Relaxed crystal structures

ThZr2GeO8 (Cm), relaxed in r2SCAN:
{"group": "Cm", "cell": {"a": 7.315, "b": 7.229, "c": 6.483, "beta": 120.99}, "sites": [["Th", "2a", 0, 0, 0], ["Ge", "2a", 0.4893, 0, -0.0072], ["Zr", "4b", 0.5179, 0.2453, 0.5012], ["O", "2a", 0.3658, 0, 0.3467], ["O", "2a", 0.9545, 0, 0.3379], ["O", "4b", 0.8367, 0.2042, 0.658], ["O", "2a", 0.62, 0, 0.8261], ["O", "2a", 0.2069, 0, 0.8141], ["O", "4b", 0.5632, 0.2022, 0.1724]]}

ThZr2GeO8 (C2), relaxed in r2SCAN:
{"group": "I2", "cell": {"a": 5.167, "b": 5.126, "c": 11.146, "beta": 93.91}, "sites": [["Th", "2a", 0, 0, 0], ["Ge", "2b", 0, 0.0117, 0.5], ["Zr", "4c", -0.0082, 0.4702, 0.2504], ["O", "4c", 0.8121, 0.7988, 0.1731], ["O", "4c", 0.2181, 0.2058, 0.1699], ["O", "4c", 0.7763, 0.8124, 0.4147], ["O", "4c", 0.1804, 0.2198, 0.4101]]}

GeSiO4 (I-4), relaxed in r2SCAN0:
{"group": "I-4", "cell": {"a": 4.976, "c": 7.431}, "sites": [["Si", "2a", 0, 0, 0], ["Ge", "2c", 0, 0.5, 0.25], ["O", "8g", 0.1207, 0.24, 0.1207]]}

Hf2TiGeO8 (I-4), relaxed in r2SCAN:
{"group": "I-4", "cell": {"a": 4.902, "c": 10.458}, "sites": [["Hf", "2a", 0, 0, 0], ["Ge", "2b", 0, 0, 0.5], ["Ti", "2c", 0, 0.5, 0.25], ["Hf", "2d", 0, 0.5, 0.75], ["O", "8g", 0.1779, 0.2196, 0.1659], ["O", "8g", 0.2541, 0.1821, 0.4156]]}

HfTi2GeO8 (I-42m), relaxed in r2SCAN:
{"group": "I-42m", "cell": {"a": 4.804, "c": 10.458}, "sites": [["Hf", "2a", 0, 0, 0], ["Ti", "4d", 0, 0.5, 0.25], ["Ge", "2b", 0, 0, 0.5], ["O", "8i", 0.2058, 0.2058, 0.1711], ["O", "8i", 0.2216, 0.2216, 0.4139]]}

HfTi2GeO8 (C2), relaxed in r2SCAN:
{"group": "I2", "cell": {"a": 4.844, "b": 4.815, "c": 10.484, "beta": 95.25}, "sites": [["Hf", "2a", 0, 0, 0], ["Ge", "2b", 0, 0.0067, 0.5], ["Ti", "4c", -0.0099, 0.446, 0.2511], ["O", "4c", 0.8074, 0.7797, 0.174], ["O", "4c", 0.217, 0.1921, 0.1715], ["O", "4c", 0.7592, 0.7844, 0.4166], ["O", "4c", 0.1999, 0.2306, 0.4142]]}

Hf2SnGeO8 (I-42m), relaxed in r2SCAN:
{"group": "I-42m", "cell": {"a": 4.984, "c": 10.426}, "sites": [["Sn", "2a", 0, 0, 0], ["Hf", "4d", 0, 0.5, 0.25], ["Ge", "2b", 0, 0, 0.5], ["O", "8i", 0.195, 0.195, 0.1596], ["O", "8i", 0.2146, 0.2146, 0.4099]]}

Hf2ZrGeO8 (I-42m), relaxed in HSEsol:
{"group": "I-42m", "cell": {"a": 4.958, "c": 10.337}, "sites": [["Zr", "2a", 0, 0, 0], ["Hf", "4d", 0, 0.5, 0.25], ["Ge", "2b", 0, 0, 0.5], ["O", "8i", 0.1978, 0.1978, 0.1588], ["O", "8i", 0.2134, 0.2134, 0.4096]]}

Hf2TiGeO8 (I-42m), relaxed in r2SCAN:
{"group": "I-42m", "cell": {"a": 4.949, "c": 10.082}, "sites": [["Ti", "2a", 0, 0, 0], ["Hf", "4d", 0, 0.5, 0.25], ["Ge", "2b", 0, 0, 0.5], ["O", "8i", 0.1898, 0.1898, 0.1523], ["O", "8i", 0.2148, 0.2148, 0.4068]]}

Cs2TlGe3F9 (P1), relaxed in r2SCAN:
{"group": "P1", "cell": {"a": 7.555, "b": 6.085, "c": 7.773, "alpha": 89.54, "beta": 99.23, "gamma": 112.98}, "sites": [["Ge", "1a", 0, 0, 0], ["Ge", "1a", 0.7229, 0.3079, 0.2557], ["Ge", "1a", 0.2938, 0.6423, 0.6476], ["Tl", "1a", 0.0169, -0.008, 0.4829], ["Cs", "1a", 0.6868, 0.3527, 0.7379], ["Cs", "1a", 0.3519, 0.6584, 0.1366], ["F", "1a", 0.0563, 0.8189, 0.8474], ["F", "1a", 0.0573, 0.2436, 0.8502], ["F", "1a", 0.7416, 0.8798, 0.9028], ["F", "1a", 0.9014, 0.4747, 0.1206], ["F", "1a", 0.7043, 0.5796, 0.3359], ["F", "1a", 0.5158, 0.2537, 0.0767], ["F", "1a", 0.3361, 0.4386, 0.4992], ["F", "1a", 0.3549, 0.8918, 0.4981], ["F", "1a", 0.0377, 0.5344, 0.5389]]}
